Relaxed structures from a DFT study of interstitial O near the interface of amorphous Al2O3 on amorphous InGaZnO4

They can include metastable forms and reference structures, such as a clean host or a free molecule. Learned potentials proposed many of the starting structures, and made any amorphous part.

A periodic cell (Al52Ga20In20O159Zn20, charge -1, net moment 1 μB), relaxed in r2SCAN:
271
Lattice="11 0 0 0 11 0 0 0 25.6374" pbc="T T T"
O 7.59 9.489 0.246
Ga 8.304 3.755 0.33
O 0.294 9.927 0.262
In 2.577 3.949 0.501
Zn 6.931 0.255 0.678
Zn 3.571 0.537 0.687
O 5.725 7.196 0.682
Ga 5.701 5.306 1.094
O 8.98 5.327 1.115
In 3.591 7.517 1.088
O 1.403 7.723 1.142
In 9.427 9.099 1.084
O 5.857 3.228 1.192
In 10.96 6.148 1.183
O 3.845 5.391 1.314
O 3.095 2.205 1.641
O 9.074 2.658 1.628
O 3.362 9.801 1.587
Zn 10.975 2.891 1.655
O 0.408 0.974 1.768
Zn 1.487 9.645 1.858
O 0.932 4.46 2.185
O 5.812 0.281 2.333
O 9.66 7.535 2.548
O 8.824 10.581 2.525
Ga 5.811 2.104 2.585
O 6.4 5.546 2.881
Zn 8.456 5.802 2.979
Ga 10.396 0.299 3.14
O 4.32 7.693 3.098
Ga 2.856 2.014 3.435
Zn 8.859 2.845 3.537
O 0.423 9.715 3.509
In 4.304 9.871 3.481
O 1.077 6.7 3.699
O 7.165 2.052 3.84
O 4.606 2.663 3.904
Zn 4.998 4.682 3.994
Ga 1.333 4.852 3.975
Ga 10.761 7.962 3.981
O 2.917 0.337 4.121
In 7.432 10.915 4.2
O 9.341 4.527 4.27
Zn 2.901 7.099 4.29
In 6.059 7.326 4.307
O 1.634 2.975 4.367
O 10.091 1.444 4.544
O 6.061 9.395 4.451
O 3.201 5.16 4.551
O 7.945 6.884 5.02
Zn 1.633 10.182 5.04
O 2.98 8.821 5.131
Ga 5.712 2.395 5.534
O 6.171 4.204 5.541
O 8.784 10.06 5.583
Zn 0.099 2.9 5.673
O 10.677 8.085 5.774
O 0.825 4.862 5.879
O 6.647 0.907 6.006
In 8.266 4.967 5.98
O 5.037 6.798 6.095
In 2.77 3.998 6.353
O 4.122 2.288 6.584
In 9.77 0.504 6.655
Zn 0.289 6.486 6.745
In 8.706 8.213 6.665
O 0.839 10.726 6.722
In 3.888 8.268 6.953
Zn 2.722 0.896 7.12
O 9.706 2.596 7.087
O 1.473 2.495 7.189
O 4.128 10.381 7.298
Zn 5.62 5.374 7.365
O 9.409 6.226 7.382
O 1.77 7.614 7.588
In 6.381 10.813 7.72
O 7.402 4.403 7.81
O 6.992 8.776 7.766
Ga 0.806 9.22 7.827
O 3.951 4.496 7.984
O 8.452 0.379 8.342
O 10.11 8.879 8.466
In 8.03 2.531 8.558
Ga 4.379 2.717 8.557
O 6.025 1.872 8.666
In 0.226 3.021 8.814
Zn 8.489 5.508 9.03
O 3.3 1.151 9.143
O 4.171 8.31 9.065
O 5.877 6.119 9.218
Ga 3.855 10.193 9.198
O 1.914 9.736 9.283
O 10.937 1.083 9.539
Zn 2.185 7.591 9.588
O 9.428 3.817 9.664
In 6.301 8.153 9.657
O 5.671 10.402 9.764
Ga 9.958 7.873 10.044
Zn 1.63 0.479 10.098
O 1.662 3.814 10.078
O 8.278 7.069 10.179
O 4.486 3.474 10.341
Ga 4.645 5.331 10.314
In 9.336 0.109 10.366
O 0.428 6.841 10.352
Zn 6.002 1.177 10.618
O 7.915 1.641 10.652
O 3.144 6.421 10.774
Ga 2.926 2.972 11.251
O 9.788 9.299 11.255
In 1.164 5.254 11.61
In 9.102 3.009 11.705
O 2.215 1.313 11.754
O 5.865 8.462 11.819
O 3.143 9.352 11.762
Ga 4.187 7.633 11.896
O 5.393 5.936 11.963
Zn 7.403 6.384 11.982
O 4.974 1.518 12.213
O 0 3.4 12.327
O 8.221 4.727 12.431
O 9.969 0.892 12.493
Zn 3.786 0.038 12.626
O 2.815 4.21 12.586
Ga 0.75 1.292 12.966
Ga 9.74 8.777 13.049
O 8.168 7.812 13.164
Ga 2.163 8.963 13.32
Zn 4.297 5.07 13.411
O 0.485 8.127 13.404
O 7.696 2.328 13.539
O 3.318 7.34 13.478
Ga 5.824 2.276 13.629
O 0.415 5.519 13.576
Ga 6.536 8.682 13.593
O 1.55 10.75 13.784
O 6.962 10.457 13.908
Al 0.053 3.884 14.141
O 5.907 4.064 14.057
Al 7.814 4.176 14.06
O 4.743 10.193 14.137
In 8.73 0.685 14.333
O 0.93 2.36 14.396
O 9.673 9.855 14.525
Al 0.572 6.841 14.657
O 9.409 3.722 14.878
O 7.557 5.656 15.051
O 5.757 7.722 15.141
O 2.913 9.158 15.137
O 5.348 1.594 15.3
Al 3.663 7.516 15.321
O 4.168 5.734 15.375
Al 5.991 10.916 15.419
O 1.978 6.714 15.649
Al 1.851 10.497 15.559
O 10.207 7.206 15.68
O 3.094 3.396 15.832
Al 5.893 5.677 15.751
O 0.704 4.265 15.993
Al 1.399 2.488 16.138
Al 2.473 5.032 16.085
Al 9.89 8.974 16.053
O 7.685 0.335 16.152
Al 8.61 6.54 16.187
O 2.293 0.974 16.321
Al 4.623 2.796 16.43
O 8.249 8.341 16.407
O 0.477 9.712 16.409
O 10.662 1.903 16.682
Al 9.787 3.484 16.694
O 5.513 9.81 16.746
O 5.78 4.139 16.793
Al 6.543 8.315 16.855
O 8.937 5.108 17.228
O 8.086 2.774 17.28
O 6.728 6.472 17.29
O 3.955 7.691 17.283
Al 7.889 1.093 17.72
Al 7.306 4.282 17.651
O 2.778 10.193 17.817
O 4.351 1.941 17.931
O 2.514 5.234 17.855
Al 4.231 9.332 17.858
O 1.635 2.619 18.107
Al 1.036 9.618 18.11
Al 2.677 1.065 18.171
Al 2.755 6.892 18.343
O 10.356 3.55 18.548
Al 10.895 1.796 18.571
O 1.398 7.962 18.562
O 10.238 9.117 18.61
O 6.503 0.524 18.678
O 9.308 0.797 18.741
Al 1.172 4.311 18.682
O 6.717 8.542 18.68
O 0.885 0.235 18.861
O 0.148 5.777 18.932
Al 7.203 6.832 19.102
Al 9.482 5.072 19.205
O 7.456 4.771 19.336
O 8.949 6.863 19.285
Al 10.719 7.469 19.283
Al 5.154 1.529 19.483
O 4.576 9.365 19.668
Al 9.495 10.321 19.669
Al 6.4 9.993 19.793
O 3.382 0.936 19.92
O 3.473 6.759 19.96
O 5.967 6.428 20.333
O 1.895 4.272 20.383
O 0.45 1.947 20.459
O 6.007 2.831 20.469
O 8.009 10.143 20.523
Al 0.964 0.24 20.734
Al 6.176 4.662 20.784
Al 4.858 7.793 20.755
O 5.603 0.375 20.913
O 2.072 9.797 20.879
O 9.759 4.762 20.955
O 0.11 7.513 21.022
Al 3.767 10.505 20.954
Al 2.962 5.506 21.083
O 10.438 10.413 21.119
Al 1.302 3.016 21.491
O 6.207 8.784 21.512
O 4.398 4.608 21.655
Al 6.615 1.687 21.826
Al 0.059 5.813 21.816
Al 1.67 8.203 21.79
O 3.617 8.251 22.026
O 1.827 6.306 22.177
Al 7.606 9.624 22.155
O 8.28 2.363 22.265
O 7.2 4.881 22.314
Al 8.887 4.214 22.401
O 2.701 2.483 22.524
O 1.005 0.501 22.562
O 0.422 3.986 22.649
O 3.878 10.95 22.775
Al 4.159 3.392 22.923
Al 10.617 10.267 22.895
O 7.02 0.121 23.036
O 9.072 9.093 23.022
O 5.627 2.419 23.14
O 9.805 5.959 23.118
Al 2.481 0.876 23.324
O 0.777 8.883 23.299
O 5.041 6.458 23.641
Al 4.16 7.928 23.649
Al 6.593 5.772 23.728
Al 5.369 10.844 23.742
Al 9.293 7.479 23.788
Al 8.704 1.728 23.884
O 10.004 0.546 24.217
O 9.315 3.555 24.229
O 7.596 7.174 24.221
Al 0.1 3.95 24.346
O 5.373 9.143 24.277
O 4.072 3.494 24.695
O 2.842 8.061 24.78
O 2.159 0.552 24.987
Al 5.722 2.661 25.033
Al 1.058 8.409 25.03
O 6.701 4.615 25.113
O 5.204 0.826 25.229
O 7.507 1.963 25.196
O 1.003 5.162 25.227
Al 6.572 8.232 25.222
O 10.278 7.679 25.255
O 0.589 2.592 25.365
Al 0.453 0.758 25.526

A periodic cell (Al52Ga20In20O159Zn20), relaxed in r2SCAN:
271
Lattice="11 0 0 0 11 0 0 0 25.6374" pbc="T T T"
O 7.577 9.488 0.218
O 0.276 9.916 0.244
Ga 8.3 3.764 0.322
In 2.567 3.945 0.5
Zn 6.942 0.257 0.68
Zn 3.545 0.532 0.666
O 5.705 7.196 0.675
Ga 5.686 5.304 1.09
O 8.961 5.336 1.122
In 3.568 7.511 1.084
O 1.381 7.717 1.141
In 9.407 9.085 1.061
O 5.835 3.224 1.182
In 10.943 6.141 1.183
O 3.831 5.386 1.312
O 3.074 2.193 1.639
O 9.073 2.666 1.617
Zn 10.977 2.887 1.645
O 3.331 9.805 1.584
O 0.394 0.964 1.747
Zn 1.454 9.637 1.856
O 0.922 4.462 2.191
O 5.809 0.277 2.344
O 8.783 10.599 2.465
Ga 5.781 2.108 2.579
O 9.631 7.547 2.551
O 6.371 5.545 2.882
Zn 8.433 5.814 2.987
Ga 10.355 0.298 3.099
O 4.266 7.684 3.101
Ga 2.825 2.012 3.435
Zn 8.829 2.871 3.517
O 0.385 9.723 3.512
In 4.252 9.863 3.484
O 1.018 6.699 3.731
O 7.141 2.07 3.831
O 4.575 2.665 3.901
Zn 4.965 4.679 3.993
Ga 1.31 4.851 3.991
Ga 10.714 7.981 3.998
O 2.885 0.341 4.136
In 7.357 10.902 4.129
O 9.324 4.536 4.285
Zn 2.844 7.103 4.286
In 6.005 7.308 4.309
O 1.612 2.979 4.376
O 10.075 1.458 4.5
O 6.001 9.375 4.459
O 3.176 5.168 4.575
O 7.901 6.869 5.011
O 2.922 8.823 5.138
Zn 1.588 10.206 5.056
Ga 5.694 2.4 5.519
O 6.146 4.209 5.546
O 8.735 10.029 5.476
Zn 0.096 2.915 5.68
O 10.619 8.098 5.804
O 0.818 4.864 5.914
O 6.58 0.876 5.959
In 8.236 4.959 5.992
O 5.02 6.806 6.131
In 2.767 4.005 6.389
In 9.702 0.526 6.493
O 4.128 2.299 6.612
In 8.625 8.209 6.613
O 0.746 10.724 6.724
Zn 0.236 6.484 6.75
In 3.832 8.274 6.946
O 9.69 2.606 7.065
Zn 2.727 0.904 7.152
O 1.467 2.479 7.202
O 4.077 10.377 7.341
Zn 5.605 5.384 7.397
O 9.357 6.261 7.408
O 1.69 7.629 7.613
In 6.3 10.801 7.679
O 7.379 4.4 7.827
O 6.983 8.78 7.782
Ga 0.738 9.241 7.856
O 3.954 4.49 8.032
O 8.408 0.39 8.178
In 8.025 2.525 8.569
Ga 4.404 2.705 8.585
O 10.064 9.008 8.646
O 6.036 1.833 8.706
In 0.188 3.016 8.802
O 4.132 8.27 9.048
Zn 8.474 5.496 9.065
O 3.307 1.159 9.177
O 5.891 6.105 9.283
O 1.871 9.762 9.279
Ga 3.814 10.15 9.27
Zn 2.204 7.556 9.568
O 10.899 1.149 9.695
O 9.398 3.785 9.685
In 6.28 8.146 9.671
O 5.666 10.335 9.749
O 1.65 3.825 10.042
In 9.32 10.898 10.032
Zn 1.619 0.511 10.085
O 8.281 7.056 10.245
Ga 9.95 7.877 10.175
O 4.511 3.451 10.385
Ga 4.658 5.307 10.367
O 0.453 6.884 10.406
Zn 6.081 1.062 10.637
O 8.009 1.466 10.632
O 3.157 6.421 10.821
Ga 2.897 2.974 11.197
O 9.736 9.349 11.341
In 1.151 5.245 11.596
O 3.195 9.429 11.588
O 2.261 1.312 11.757
In 9.148 2.823 11.755
O 5.861 8.446 11.876
Zn 7.473 6.335 12.031
Ga 4.23 7.56 11.957
O 5.378 5.916 12.056
O 5.101 1.336 12.264
O 10.995 3.491 12.325
O 8.194 4.609 12.396
O 2.808 4.185 12.56
Zn 3.845 10.975 12.685
O 10.082 0.925 12.771
Ga 0.851 1.313 12.975
Ga 2.013 9.011 12.951
O 8.204 7.807 13.245
Ga 9.65 8.978 13.172
Zn 4.383 4.792 13.399
O 0.413 8.22 13.359
O 3.222 7.64 13.495
O 0.541 5.583 13.606
Ga 6.581 8.659 13.638
Ga 6.003 2.032 13.676
O 7.847 2.231 13.669
O 1.701 10.691 13.768
O 5.939 3.851 14.01
Al 7.797 4.109 14.041
O 6.813 10.407 14.004
Al 0.098 3.95 14.121
O 1.008 2.423 14.372
O 4.403 10.095 14.449
Al 0.632 6.956 14.629
O 9.664 9.911 14.739
In 9.194 0.969 14.777
O 9.449 3.799 14.869
O 7.509 5.62 15.025
O 4.163 5.743 15.249
O 5.739 7.691 15.175
Al 3.738 7.549 15.294
O 3.391 9.414 15.304
O 5.39 1.516 15.37
Al 1.972 10.515 15.535
Al 6.138 10.901 15.554
O 2.035 6.844 15.65
O 10.276 7.221 15.686
O 3.123 3.431 15.814
Al 5.866 5.747 15.777
O 0.737 4.294 15.994
Al 2.497 5.09 16.037
Al 1.455 2.541 16.099
Al 8.678 6.517 16.051
O 7.782 0.353 16.246
Al 9.943 8.958 16.246
O 2.297 1.004 16.301
O 0.677 9.607 16.331
Al 4.65 2.796 16.402
O 8.261 8.249 16.402
O 10.558 1.886 16.519
Al 9.772 3.546 16.68
O 5.755 4.168 16.751
O 5.617 9.779 16.822
Al 6.592 8.269 16.921
O 8.935 5.159 17.198
O 8.061 2.839 17.272
O 6.658 6.436 17.344
O 3.965 7.694 17.281
Al 7.275 4.372 17.619
Al 7.874 1.171 17.784
O 2.527 5.255 17.814
O 2.84 10.235 17.825
O 4.339 1.988 17.932
Al 4.272 9.331 17.855
O 1.583 2.611 18.041
Al 1.129 9.627 18.061
Al 2.698 1.092 18.154
Al 2.767 6.902 18.34
O 10.198 9.125 18.378
O 10.35 3.544 18.483
Al 10.892 1.8 18.58
Al 1.178 4.33 18.628
O 1.407 7.982 18.569
O 6.49 0.557 18.69
O 9.321 0.831 18.743
O 6.769 8.525 18.724
O 0.875 0.224 18.803
O 0.141 5.778 18.86
Al 7.22 6.816 19.144
Al 9.476 5.081 19.186
Al 10.725 7.464 19.231
O 7.472 4.794 19.328
O 8.969 6.878 19.305
Al 5.143 1.555 19.487
Al 9.498 10.301 19.595
O 4.591 9.364 19.661
Al 6.405 9.995 19.804
O 3.364 0.958 19.911
O 3.48 6.754 19.949
O 1.886 4.267 20.336
O 0.457 1.936 20.414
O 5.971 6.425 20.363
O 6.015 2.84 20.465
O 8.03 10.171 20.502
Al 0.983 0.223 20.69
Al 6.171 4.66 20.797
Al 4.865 7.794 20.762
O 2.098 9.793 20.841
O 5.586 0.385 20.906
O 9.777 4.746 20.92
Al 3.781 10.522 20.942
O 0.126 7.515 20.966
O 10.476 10.338 21.027
Al 2.958 5.495 21.063
Al 1.291 3.017 21.463
O 6.217 8.806 21.492
O 4.385 4.595 21.644
Al 6.613 1.691 21.83
Al 0.054 5.822 21.789
Al 1.681 8.201 21.763
O 3.616 8.239 22.02
O 1.817 6.296 22.148
Al 7.615 9.641 22.139
O 8.283 2.363 22.254
O 7.207 4.875 22.31
Al 8.9 4.218 22.386
O 0.992 0.491 22.508
O 2.684 2.48 22.502
O 0.408 3.976 22.629
Al 10.619 10.25 22.842
O 3.87 10.952 22.762
Al 4.143 3.385 22.921
O 7.008 0.123 23.021
O 9.08 9.093 22.986
O 5.617 2.423 23.134
O 9.791 5.969 23.072
Al 2.46 0.868 23.297
O 0.779 8.875 23.269
O 5.037 6.449 23.626
Al 4.146 7.913 23.648
Al 6.591 5.766 23.723
Al 5.358 10.838 23.739
Al 9.281 7.479 23.767
Al 8.707 1.734 23.877
O 10.006 0.542 24.177
O 9.314 3.564 24.219
O 7.587 7.177 24.206
Al 0.103 3.937 24.333
O 5.355 9.135 24.263
O 4.055 3.483 24.689
O 2.823 8.044 24.773
O 2.139 0.537 24.956
Al 5.712 2.654 25.029
Al 1.042 8.401 25.014
O 6.694 4.616 25.113
O 5.197 0.819 25.228
O 7.504 1.964 25.186
O 0.989 5.153 25.223
O 10.269 7.668 25.232
Al 6.554 8.228 25.211
O 0.583 2.579 25.351
Al 0.436 0.745 25.505

A periodic cell (Al52Ga20In20O159Zn20, charge -2), relaxed in r2SCAN:
271
Lattice="11 0 0 0 11 0 0 0 25.6374" pbc="T T T"
Ga 8.269 3.756 0.305
O 7.566 9.488 0.262
O 0.272 9.92 0.259
In 2.556 3.941 0.499
Zn 6.851 0.244 0.635
Zn 3.603 0.525 0.713
O 5.704 7.18 0.666
Ga 5.673 5.292 1.098
O 8.952 5.337 1.066
In 3.571 7.519 1.094
O 1.379 7.714 1.141
In 9.407 9.102 1.102
O 5.85 3.237 1.185
In 10.941 6.137 1.179
O 3.817 5.393 1.316
O 3.07 2.21 1.631
O 9.043 2.661 1.584
O 3.351 9.755 1.568
O 0.405 0.962 1.741
Zn 10.945 2.871 1.653
Zn 1.485 9.651 1.843
O 5.593 0.329 2.156
O 0.888 4.442 2.197
O 9.673 7.515 2.537
Ga 5.788 2.092 2.572
O 8.843 10.512 2.621
O 6.384 5.557 2.881
Zn 8.431 5.802 2.922
Ga 10.42 0.3 3.134
O 4.354 7.713 3.1
Ga 2.863 2.009 3.428
In 4.376 9.905 3.431
Zn 8.814 2.846 3.497
O 0.452 9.712 3.507
O 1.112 6.683 3.69
O 7.144 1.965 3.809
O 4.604 2.674 3.897
Ga 10.8 7.946 3.949
Zn 4.995 4.701 4.03
Ga 1.305 4.822 3.985
O 2.94 0.319 4.083
O 9.265 4.548 4.215
Zn 2.929 7.096 4.292
In 6.097 7.379 4.281
O 10.043 1.524 4.412
O 1.645 2.945 4.383
O 6.186 9.463 4.351
In 7.638 10.959 4.428
O 3.183 5.155 4.564
O 7.973 6.95 5.004
Zn 1.674 10.157 5.02
O 3.048 8.818 5.133
Ga 5.684 2.372 5.534
O 6.174 4.172 5.541
Zn 0.049 2.698 5.669
O 10.732 8.081 5.738
O 0.757 4.799 5.856
In 8.247 5.021 5.933
O 8.936 10.186 5.867
O 6.641 0.925 6.07
O 5.11 6.778 6.075
In 2.714 3.95 6.329
O 4.083 2.255 6.555
Zn 0.315 6.46 6.685
In 8.751 8.232 6.653
O 0.997 10.671 6.768
In 3.994 8.274 6.928
Zn 2.718 0.86 7.114
O 9.692 2.424 7.17
O 1.426 2.452 7.167
In 9.924 0.298 7.331
O 9.435 6.269 7.327
O 4.169 10.376 7.325
Zn 5.609 5.325 7.378
O 1.858 7.525 7.553
O 6.955 8.784 7.695
O 7.446 4.468 7.781
Ga 0.953 9.125 7.805
In 6.349 10.847 7.802
O 3.919 4.468 7.945
O 10.203 8.934 8.377
Ga 4.324 2.7 8.542
O 8.286 0.313 8.647
O 5.997 1.923 8.636
In 8.011 2.587 8.552
In 0.233 2.998 8.815
Zn 8.572 5.582 8.987
O 4.207 8.297 9.035
O 3.219 1.16 9.112
Ga 3.843 10.202 9.225
O 5.877 6.035 9.265
O 1.961 9.675 9.338
O 10.793 0.958 9.388
Zn 2.276 7.504 9.548
In 6.319 8.083 9.543
O 9.502 3.935 9.593
O 5.587 10.488 9.858
O 1.665 3.824 10.038
Ga 10.05 7.964 10.011
Zn 1.502 0.423 10.072
O 8.352 7.165 10.112
O 4.476 3.418 10.346
O 0.481 6.855 10.291
Ga 4.67 5.266 10.405
Zn 6.04 1.305 10.63
O 7.876 1.994 10.637
In 9.15 0.205 10.683
O 3.189 6.417 10.822
Ga 2.87 2.919 11.206
O 10.145 9.375 11.214
In 9.126 3.266 11.637
In 1.22 5.311 11.613
O 5.971 8.345 11.643
O 2.088 1.313 11.656
O 3.376 9.349 11.907
Zn 7.367 6.477 12.015
Ga 4.28 7.535 12.007
O 5.378 5.892 12.054
O 4.975 1.471 12.267
O 10.951 3.702 12.296
O 7.837 10.716 12.283
O 10.12 1.113 12.47
O 2.833 4.168 12.528
O 8.123 4.821 12.491
Zn 4.498 10.686 12.605
Ga 7.012 9.228 12.914
Ga 9.928 8.837 12.973
Ga 0.887 1.229 13.053
O 8.305 7.91 13.05
Ga 2.286 9.015 13.407
Zn 4.216 5.009 13.503
O 0.597 8.171 13.462
O 7.633 2.375 13.614
O 3.346 7.328 13.56
Ga 5.773 2.265 13.694
O 0.658 5.57 13.678
O 1.513 10.709 13.899
O 5.848 10.166 14.014
In 8.726 0.709 14.072
Al 0.048 3.975 14.118
O 5.827 4.029 14.115
Al 7.747 4.199 14.104
O 0.926 2.451 14.358
O 9.585 9.877 14.467
Al 0.618 6.908 14.731
O 9.405 3.825 14.848
O 7.462 5.645 15.121
O 3.057 9.217 15.17
O 5.211 1.528 15.337
O 4.037 5.643 15.415
Al 3.692 7.5 15.43
O 5.578 7.531 15.491
O 10.138 7.22 15.609
Al 5.96 10.931 15.612
Al 1.874 10.434 15.671
Al 5.78 5.728 15.843
O 1.951 6.795 15.813
O 3.011 3.385 15.874
O 7.664 0.33 15.997
Al 9.805 8.976 15.979
Al 1.347 2.498 16.129
O 0.644 4.281 16.055
Al 2.405 5.044 16.133
Al 8.568 6.535 16.195
O 2.22 0.98 16.337
O 8.184 8.336 16.418
O 0.41 9.654 16.411
Al 4.552 2.817 16.456
O 10.62 1.927 16.663
Al 9.787 3.538 16.668
O 5.44 9.796 16.832
O 5.705 4.145 16.852
Al 6.466 8.249 16.897
O 8.042 2.817 17.202
O 8.965 5.133 17.25
O 6.788 6.374 17.421
O 3.876 7.66 17.41
Al 7.883 1.123 17.614
Al 7.281 4.354 17.643
O 2.676 10.167 17.768
O 4.292 1.921 17.932
O 2.467 5.202 17.91
Al 4.129 9.302 17.898
O 1.58 2.601 18.136
Al 0.931 9.588 18.132
Al 2.614 1.063 18.174
Al 2.66 6.863 18.401
O 6.499 0.542 18.603
Al 10.853 1.797 18.553
O 10.313 3.539 18.569
O 1.331 7.961 18.637
O 9.263 0.791 18.682
Al 1.122 4.289 18.719
O 6.687 8.518 18.706
O 10.179 9.102 18.67
O 0.82 0.219 18.868
O 0.118 5.766 18.993
Al 9.447 5.046 19.245
Al 7.197 6.828 19.163
O 7.475 4.712 19.376
O 8.924 6.844 19.386
Al 10.666 7.458 19.351
Al 5.13 1.518 19.457
O 4.53 9.358 19.676
Al 9.45 10.349 19.669
Al 6.368 10 19.754
O 3.34 0.9 19.905
O 3.424 6.747 20.004
O 5.932 6.397 20.345
O 1.868 4.252 20.411
O 0.412 1.938 20.473
O 5.967 2.812 20.457
O 7.962 10.158 20.51
Al 0.921 0.234 20.742
Al 6.159 4.633 20.778
Al 4.826 7.772 20.762
O 5.585 0.364 20.865
O 2.018 9.783 20.882
Al 3.717 10.478 20.948
O 9.754 4.726 20.991
Al 2.933 5.483 21.112
O 0.072 7.498 21.083
O 10.379 10.439 21.133
Al 1.278 2.993 21.509
O 6.181 8.758 21.511
O 4.374 4.588 21.657
Al 6.588 1.672 21.807
Al 1.642 8.19 21.808
Al 0.043 5.786 21.851
O 3.589 8.27 22.032
Al 7.577 9.608 22.136
O 1.81 6.296 22.208
O 8.252 2.344 22.256
O 7.174 4.868 22.313
Al 8.848 4.191 22.41
O 2.685 2.456 22.526
O 0.983 0.488 22.574
O 0.435 3.982 22.673
O 3.856 10.937 22.747
Al 4.135 3.375 22.918
Al 10.584 10.259 22.902
O 6.984 0.105 23.008
O 9.039 9.081 23.015
O 5.61 2.422 23.116
O 9.784 5.938 23.149
Al 2.466 0.855 23.332
O 0.75 8.884 23.31
O 5.012 6.456 23.616
Al 6.562 5.771 23.716
Al 4.133 7.924 23.651
Al 5.34 10.827 23.713
Al 9.269 7.47 23.791
Al 8.68 1.714 23.877
O 9.977 0.533 24.216
O 9.292 3.533 24.214
O 7.567 7.171 24.213
O 5.349 9.137 24.281
Al 0.074 3.943 24.354
O 4.054 3.499 24.686
O 2.814 8.047 24.778
O 2.163 0.536 24.998
Al 5.701 2.664 25.011
Al 1.032 8.401 25.036
O 6.673 4.607 25.091
O 5.164 0.838 25.161
O 7.472 1.949 25.174
O 0.983 5.151 25.236
Al 6.553 8.229 25.223
O 10.248 7.682 25.259
O 0.573 2.58 25.355
Al 0.451 0.748 25.518
